Relaxed structures: Fm-3m TbTe(100) on P4/mbm Nb3Si2(100)

5 cells of TbTe(100) on 4 of Nb3Si2(100), with [031] along [01-2]; the film is strained by +1.8% and −2.2% in the plane and +0.3% along its normal. The learned potential PET-MAD placed the film on the substrate, for up to three pairs of terminations. DFT then relaxed up to 6 Å on each side of the interface, with the rest of the substrate held and the rest of the film rigid, and the same atoms of each slab alone.

The interface (48 Nb, 32 Si, 20 Tb and 20 Te atoms), relaxed in r2SCAN+rVV10:
120
Lattice="6.9948 6.7197 0 -6.9948 6.7197 0 0 0 38.4" pbc="T T F"
Si 0.002 2.486 7.058
Si -3.495 9.206 7.058
Si 0.002 9.206 7.058
Si 3.499 9.206 7.058
Nb -1.747 4.305 7.612
Nb 1.75 4.305 7.612
Nb -1.747 11.025 7.612
Nb 1.75 11.025 7.612
Nb -5.246 7.9 8.505
Nb -1.749 7.9 8.505
Nb 1.748 7.9 8.505
Nb 5.246 7.9 8.505
Si -3.496 5.9 8.626
Si 0.002 5.9 8.626
Si 3.499 5.9 8.626
Si 0.002 12.62 8.626
Nb -3.496 3.363 9.616
Nb 0.002 3.363 9.616
Nb 3.499 3.364 9.616
Nb 0.002 10.083 9.616
Si -0.001 0.83 10.43
Si -3.499 7.55 10.43
Si -0.001 7.55 10.43
Si 3.496 7.55 10.43
Nb -5.246 5.587 10.783
Nb -1.749 5.587 10.783
Nb 1.748 5.587 10.783
Nb 5.246 5.587 10.783
Nb -1.749 2.194 11.813
Nb 1.748 2.194 11.813
Nb -1.749 8.914 11.813
Nb 1.748 8.914 11.813
Si -3.497 4.215 12.093
Si 0 4.215 12.093
Si 3.497 4.215 12.093
Si 0 10.934 12.093
Nb 0 0 12.948
Nb -3.497 6.72 12.948
Nb 0 6.72 12.948
Nb 3.497 6.72 12.948
Si 0 2.505 13.803
Si -3.497 9.225 13.803
Si 0 9.225 13.803
Si 3.497 9.225 13.803
Nb -1.749 4.514 14.102
Nb 1.749 4.514 14.102
Nb -1.749 11.233 14.102
Nb 1.749 11.233 14.102
Nb -5.238 7.85 15.126
Nb -1.742 7.865 15.137
Nb 1.745 7.858 15.133
Nb 5.238 7.856 15.117
Si -3.488 5.867 15.456
Si 0.002 5.864 15.466
Si 3.49 5.855 15.467
Si -0.005 12.575 15.453
Nb -3.493 3.375 16.334
Nb -0.003 3.382 16.349
Nb 3.511 3.372 16.341
Nb 0.014 10.093 16.338
Si -0.019 0.878 17.093
Si 3.498 7.604 17.117
Si -3.454 7.594 17.168
Si -0.016 7.588 17.16
Nb -5.224 5.62 17.449
Nb -1.749 5.605 17.446
Nb 1.743 5.596 17.497
Nb 5.241 5.613 17.461
Nb 1.727 2.237 18.334
Nb -1.732 2.246 18.364
Nb 1.737 8.929 18.386
Nb -1.734 9.005 18.453
Si -3.45 4.186 18.906
Si 3.513 4.206 18.928
Si 0.054 10.991 18.876
Si -0.014 4.226 18.968
Nb 3.404 6.765 19.52
Nb 0.156 0.188 19.553
Nb -3.725 6.648 19.606
Nb -0.095 6.775 19.651
Tb -1.584 11.646 21.088
Tb 0.123 2.792 21.54
Tb 2.932 10.5 21.625
Te 0.133 9.225 21.667
Te 4.566 7.881 21.816
Te -1.381 5.487 21.863
Te -5.404 6.627 21.948
Tb -2.693 8.266 21.959
Te 2.736 4.063 22.076
Tb 1.685 6.815 22.206
Tb 0.104 9.352 24.795
Tb -1.287 5.364 24.879
Tb -5.479 6.689 24.94
Tb 4.271 7.993 24.864
Te 0.084 2.655 25.023
Te -4.079 3.984 24.988
Tb 2.903 4.023 25.01
Te -1.265 12.049 25.009
Te -2.695 8.043 25.135
Te 1.48 6.694 25.268
Te 2.902 3.985 27.964
Te -1.295 5.329 27.964
Te -5.492 6.673 27.964
Te 4.301 8.017 27.964
Te 0.104 9.361 27.964
Tb 0.103 2.639 28.45
Tb -4.094 3.983 28.45
Tb 1.502 6.671 28.45
Tb -2.695 8.014 28.45
Tb -1.296 12.046 28.45
Tb 2.902 3.981 30.908
Tb -1.295 5.325 30.908
Tb -5.492 6.669 30.908
Tb 4.301 8.013 30.908
Tb 0.104 9.357 30.908
Te 0.105 2.637 31.563
Te -4.092 3.981 31.563
Te 1.504 6.669 31.563
Te -2.693 8.013 31.563
Te -1.294 12.045 31.563

The strained slab of Fm-3m TbTe(100) alone (20 Tb and 20 Te atoms), relaxed in r2SCAN+rVV10:
40
Lattice="6.9948 6.7197 0 -6.9948 6.7197 0 0 0 23.04" pbc="T T F"
Te 2.939 4.203 6.488
Te -1.256 5.548 6.49
Te -5.453 6.891 6.488
Te 4.34 8.235 6.488
Te 0.143 9.579 6.487
Tb 0.142 2.858 7.194
Tb -4.054 4.204 7.194
Tb 5.738 5.546 7.195
Tb 1.543 6.892 7.194
Tb -2.654 8.237 7.194
Tb 2.944 4.205 9.592
Tb -1.256 5.548 9.594
Tb -5.453 6.892 9.592
Tb 4.341 8.236 9.592
Tb 0.143 9.58 9.591
Te 0.145 2.861 10.203
Te -4.054 4.204 10.204
Te 5.74 5.549 10.204
Te 1.543 6.892 10.203
Te -2.655 8.236 10.204
Te 2.944 4.205 12.908
Te -1.253 5.549 12.908
Te -5.45 6.893 12.908
Te 4.343 8.237 12.908
Te 0.146 9.581 12.908
Tb 0.144 2.859 13.395
Tb -4.052 4.202 13.395
Tb 5.74 5.546 13.395
Tb 1.543 6.89 13.395
Tb -2.653 8.234 13.395
Tb 2.944 4.201 15.852
Tb -1.253 5.545 15.852
Tb -5.45 6.889 15.852
Tb 4.343 8.233 15.852
Tb 0.146 9.577 15.852
Te 0.147 2.857 16.507
Te -4.05 4.201 16.507
Te 5.743 5.545 16.507
Te 1.546 6.889 16.507
Te -2.651 8.233 16.507

The interface (48 Nb, 32 Si, 20 Tb and 20 Te atoms), relaxed in r2SCAN+rVV10:
120
Lattice="6.9948 6.7197 0 -6.9948 6.7197 0 0 0 38.4" pbc="T T F"
Nb -5.247 7.99 7.146
Nb -1.749 7.99 7.146
Nb 1.748 7.99 7.146
Nb 5.245 7.99 7.146
Si -3.499 5.93 7.186
Si -0.002 5.93 7.186
Si 3.496 5.93 7.186
Si -0.002 12.65 7.186
Nb -3.499 3.372 8.047
Nb -0.002 3.372 8.047
Nb 3.496 3.372 8.047
Nb -0.002 10.092 8.047
Si -0.001 0.862 8.949
Si -3.499 7.582 8.949
Si -0.001 7.582 8.949
Si 3.496 7.582 8.949
Nb -5.246 5.603 9.278
Nb -1.749 5.603 9.278
Nb 1.749 5.603 9.278
Nb 5.246 5.603 9.278
Nb -1.749 2.197 10.295
Nb 1.748 2.197 10.295
Nb -1.749 8.917 10.295
Nb 1.748 8.917 10.295
Si -3.498 4.182 10.552
Si -0.001 4.182 10.552
Si 3.496 4.182 10.552
Si -0.001 10.902 10.552
Nb -3.5 6.71 11.427
Nb -0.002 6.71 11.427
Nb 3.495 6.71 11.427
Nb -0.002 13.43 11.427
Si 0 2.505 12.268
Si -3.497 9.225 12.268
Si 0 9.225 12.268
Si 3.497 9.225 12.268
Nb -1.749 4.514 12.567
Nb 1.749 4.514 12.567
Nb -1.749 11.233 12.567
Nb 1.749 11.233 12.567
Nb -5.246 7.874 13.619
Nb -1.749 7.874 13.619
Nb 1.749 7.874 13.619
Nb 5.246 7.874 13.619
Si -3.497 5.865 13.918
Si 0 5.865 13.918
Si 3.497 5.865 13.918
Si 0 12.584 13.918
Nb 0.006 3.34 14.76
Nb -3.488 10.067 14.789
Nb -0.008 10.076 14.788
Nb 3.491 10.07 14.768
Si -0.001 7.562 15.636
Si 0 0.811 15.668
Si -3.484 7.539 15.67
Si 3.496 7.539 15.669
Nb -5.249 5.567 15.914
Nb -1.743 5.563 15.893
Nb 1.761 5.572 15.891
Nb 5.246 5.569 15.913
Nb -1.753 2.225 16.902
Nb 1.748 2.207 16.924
Nb 1.75 8.957 16.937
Nb -1.734 8.917 16.998
Si 0.012 4.216 17.228
Si -3.475 4.222 17.256
Si 3.509 4.23 17.294
Si -0.034 10.949 17.304
Nb 0.092 6.746 18.129
Nb -3.478 6.731 18.248
Nb 3.471 6.712 18.262
Nb 6.973 6.706 18.269
Si -0.117 2.521 18.91
Si 3.518 9.243 19.008
Si -3.529 9.253 18.992
Nb -1.716 4.608 19.101
Nb 1.691 4.581 19.086
Si 0.134 9.287 19.055
Nb 1.81 11.359 19.059
Nb -1.789 11.282 19.218
Tb -1.33 7.488 20.737
Tb 1.581 1.635 20.952
Te 5.723 6.984 21.229
Te -3.876 5.737 21.372
Te 0.04 4.526 21.588
Tb 2.892 5.873 21.702
Tb -2.819 2.906 21.757
Te -2.605 9.979 21.826
Tb 0.309 11.144 21.764
Te 1.39 8.378 21.892
Tb 5.765 7.101 24.416
Tb -3.982 5.735 24.501
Tb 0.204 4.423 24.616
Te 1.61 1.717 24.653
Tb 1.671 8.507 24.762
Tb -2.546 9.825 24.756
Te -2.543 3.074 24.897
Te 2.996 5.771 24.892
Te -1.194 7.109 24.88
Te 0.218 11.198 24.923
Te 0.176 4.406 27.71
Te -4.021 5.75 27.71
Te 5.771 7.094 27.71
Te 1.575 8.438 27.71
Te -2.622 9.781 27.71
Tb 1.573 1.715 28.197
Tb -2.624 3.059 28.197
Tb 2.972 5.747 28.197
Tb -1.225 7.091 28.197
Tb 0.174 11.123 28.197
Tb 0.176 4.402 30.655
Tb -4.021 5.746 30.655
Tb 5.771 7.09 30.655
Tb 1.574 8.434 30.655
Tb -2.622 9.778 30.655
Te 1.576 1.714 31.309
Te -2.621 3.057 31.309
Te 2.975 5.745 31.309
Te -1.222 7.089 31.309
Te 0.177 11.121 31.309

The interface (48 Nb, 32 Si, 20 Tb and 20 Te atoms), relaxed in r2SCAN+rVV10:
120
Lattice="6.9948 6.7197 0 -6.9948 6.7197 0 0 0 38.4" pbc="T T F"
Nb -3.498 6.678 6.947
Nb -0.001 6.678 6.947
Nb 3.497 6.678 6.947
Nb -0.001 13.398 6.947
Si 0.001 2.564 7.383
Si -3.497 9.284 7.383
Si 0.001 9.284 7.383
Si 3.498 9.284 7.383
Nb -1.747 4.481 8.039
Nb 1.75 4.481 8.039
Nb -1.747 11.201 8.039
Nb 1.75 11.201 8.039
Nb -5.245 7.837 8.819
Nb -1.748 7.837 8.819
Nb 1.749 7.837 8.819
Nb 5.247 7.837 8.819
Si -3.496 5.838 9.298
Si 0.001 5.838 9.298
Si 3.499 5.838 9.298
Si 0.001 12.557 9.298
Nb -0.002 3.339 10.043
Nb -3.499 10.059 10.043
Nb -0.002 10.059 10.043
Nb 3.496 10.059 10.043
Si 0 0.865 10.908
Si -3.497 7.585 10.908
Si 0 7.585 10.908
Si 3.498 7.585 10.908
Nb -5.246 5.6 11.262
Nb -1.748 5.6 11.262
Nb 1.749 5.6 11.262
Nb 5.246 5.6 11.262
Nb -1.749 2.206 12.261
Nb 1.749 2.206 12.261
Nb -1.749 8.926 12.261
Nb 1.749 8.926 12.261
Si -3.497 4.215 12.559
Si 0 4.215 12.559
Si 3.497 4.215 12.559
Si 0 10.934 12.559
Nb 0 0 13.414
Nb -3.497 6.72 13.414
Nb 0 6.72 13.414
Nb 3.497 6.72 13.414
Si 0.004 2.506 14.277
Si -3.494 9.222 14.281
Si 0.003 9.229 14.287
Si 3.497 9.227 14.273
Nb -1.743 4.522 14.555
Nb 1.746 4.515 14.557
Nb -1.745 11.232 14.562
Nb 1.755 11.239 14.559
Nb -5.242 7.858 15.616
Nb -1.74 7.873 15.637
Nb 1.755 7.856 15.603
Nb 5.243 7.85 15.598
Si -3.48 5.898 15.934
Si 0.009 5.888 15.927
Si 3.497 5.863 15.921
Si 0.005 12.595 15.929
Nb 0 3.346 16.796
Nb -3.487 10.033 16.788
Nb 0.006 10.072 16.816
Nb 3.496 10.071 16.777
Si 3.511 7.458 17.743
Si -0.092 0.76 17.765
Nb -1.71 5.545 17.805
Nb 1.757 5.508 17.811
Nb 5.229 5.479 17.811
Nb -5.214 5.563 17.808
Si -3.459 7.521 17.82
Si 0.036 7.533 17.773
Nb 1.653 2.263 18.803
Nb -1.845 2.37 18.829
Nb 1.843 9.064 18.782
Nb -1.697 9.096 18.89
Si 3.368 4.109 19.33
Si 0.022 4.225 19.346
Si -3.461 4.321 19.277
Si 0.074 11.042 19.326
Tb 0.317 6.819 20.607
Tb 4.996 5.631 21.097
Te 3.473 8.393 21.498
Tb 1.904 11.171 21.547
Tb -3.651 8.761 21.563
Te -6.336 7.285 21.689
Tb -0.704 3.294 21.837
Te -0.787 9.528 21.91
Te -2.34 5.922 21.994
Te 2.068 4.778 22.175
Tb 3.335 8.435 24.708
Tb -6.438 7.124 24.788
Tb -2.24 5.799 24.941
Tb -0.854 9.821 24.9
Te 1.956 11.142 24.942
Tb 1.912 4.431 25.011
Te 4.766 5.797 25.045
Te -3.657 8.482 25.016
Te -0.885 3.074 25.053
Te 0.555 7.153 25.161
Te 1.974 4.477 27.932
Te -2.223 5.82 27.932
Te -6.42 7.164 27.932
Te 3.373 8.508 27.932
Te -0.824 9.852 27.932
Tb -0.826 3.13 28.419
Tb 4.77 5.818 28.419
Tb 0.574 7.162 28.419
Tb -3.623 8.506 28.419
Tb 1.972 11.194 28.419
Tb 1.974 4.473 30.877
Tb -2.223 5.817 30.877
Tb -6.42 7.16 30.877
Tb 3.372 8.505 30.877
Tb -0.824 9.848 30.877
Te -0.823 3.128 31.531
Te 4.773 5.816 31.531
Te 0.576 7.16 31.531
Te -3.621 8.504 31.531
Te 1.975 11.192 31.531
